Relaxed crystal structures

GeNbO4 (I41/amd), relaxed in r2SCAN:
{"group": "I4_1/amd", "origin": 2, "cell": {"a": 6.693, "c": 6.155}, "sites": [["Nb", "4a", 0, 0.75, 0.125], ["Ge", "4b", 0, 0.25, 0.375], ["O", "16h", 0, 0.0679, 0.1732]]}

GeVO4 (I41/amd), relaxed in r2SCAN:
{"group": "I4_1/amd", "origin": 2, "cell": {"a": 6.365, "c": 6.091}, "sites": [["V", "4a", 0, 0.75, 0.125], ["Ge", "4b", 0, 0.25, 0.375], ["O", "16h", 0, 0.0623, 0.1685]]}

TiGeO4 (I41/amd), relaxed in r2SCAN:
{"group": "I4_1/amd", "origin": 2, "cell": {"a": 6.328, "c": 6.272}, "sites": [["Ti", "4a", 0, 0.75, 0.125], ["Ge", "4b", 0, 0.25, 0.375], ["O", "16h", 0, 0.0535, 0.1814]]}

VSiO4 (I41/amd), relaxed in r2SCAN:
{"group": "I4_1/amd", "origin": 2, "cell": {"a": 6.308, "c": 5.752}, "sites": [["V", "4a", 0, 0.75, 0.125], ["Si", "4b", 0, 0.25, 0.375], ["O", "16h", 0, 0.0646, 0.1821]]}

CeGeO4 (I41/amd), relaxed in r2SCAN:
{"group": "I4_1/amd", "origin": 2, "cell": {"a": 7.084, "c": 6.493}, "sites": [["Ce", "4a", 0, 0.75, 0.125], ["Ge", "4b", 0, 0.25, 0.375], ["O", "16h", 0, 0.0652, 0.1955]]}

SnVO4 (C2/m), relaxed in r2SCAN:
{"group": "C2/m", "cell": {"a": 9.214, "b": 6.313, "c": 6.361, "beta": 131.05}, "sites": [["Sn", "4i", 0.1258, 0, 0.3731], ["V", "4i", 0.3709, 0, 0.1086], ["O", "4i", 0.3226, 0, 0.3472], ["O", "4i", 0.3398, 0, 0.7773], ["O", "8j", 0.0832, 0.2046, 0.8306]]}
